Relaxed crystal structures

PdAs2 (Pa-3), relaxed in PBE:
{"group": "Pa-3", "cell": {"a": 6.074}, "sites": [["Pd", "4a", 0, 0, 0], ["As", "8c", 0.3834, 0.3834, 0.3834]]}

RhS2 (Pa-3), relaxed in PBE:
{"group": "Pa-3", "cell": {"a": 5.751}, "sites": [["Rh", "4a", 0, 0, 0], ["S", "8c", 0.3887, 0.3887, 0.3887]]}

NaO2 (P21/c), relaxed in PBE:
{"group": "P2_1/c", "cell": {"a": 5.604, "b": 5.426, "c": 5.572, "beta": 94.45}, "sites": [["Na", "2a", 0, 0, 0], ["Na", "2d", 0.5, 0, 0.5], ["O", "4e", 0.0735, 0.0691, 0.4378], ["O", "4e", 0.4215, 0.5502, 0.4163]]}

CaO2 (Pa-3), no spin, relaxed in PBE:
{"group": "Pa-3", "cell": {"a": 5.462}, "sites": [["Ca", "4a", 0, 0, 0], ["O", "8c", 0.4206, 0.4206, 0.4206]]}

NdO2 (Pa-3), relaxed in PBE:
{"group": "Pa-3", "cell": {"a": 5.774}, "sites": [["Nd", "4a", 0, 0, 0], ["O", "8c", 0.3798, 0.3798, 0.3798]]}

AgF2 (Pa-3), relaxed in PBE:
{"group": "Pa-3", "cell": {"a": 5.519}, "sites": [["Ag", "4a", 0, 0, 0], ["F", "8c", 0.3371, 0.3371, 0.3371]]}

RhP2 (Pa-3), relaxed in PBE:
{"group": "Pa-3", "cell": {"a": 5.699}, "sites": [["Rh", "4a", 0, 0, 0], ["P", "8c", 0.3894, 0.3894, 0.3894]]}

CrS2 (Pa-3), relaxed in PBE:
{"group": "Pa-3", "cell": {"a": 5.728}, "sites": [["Cr", "4a", 0, 0, 0], ["S", "8c", 0.373, 0.373, 0.373]]}
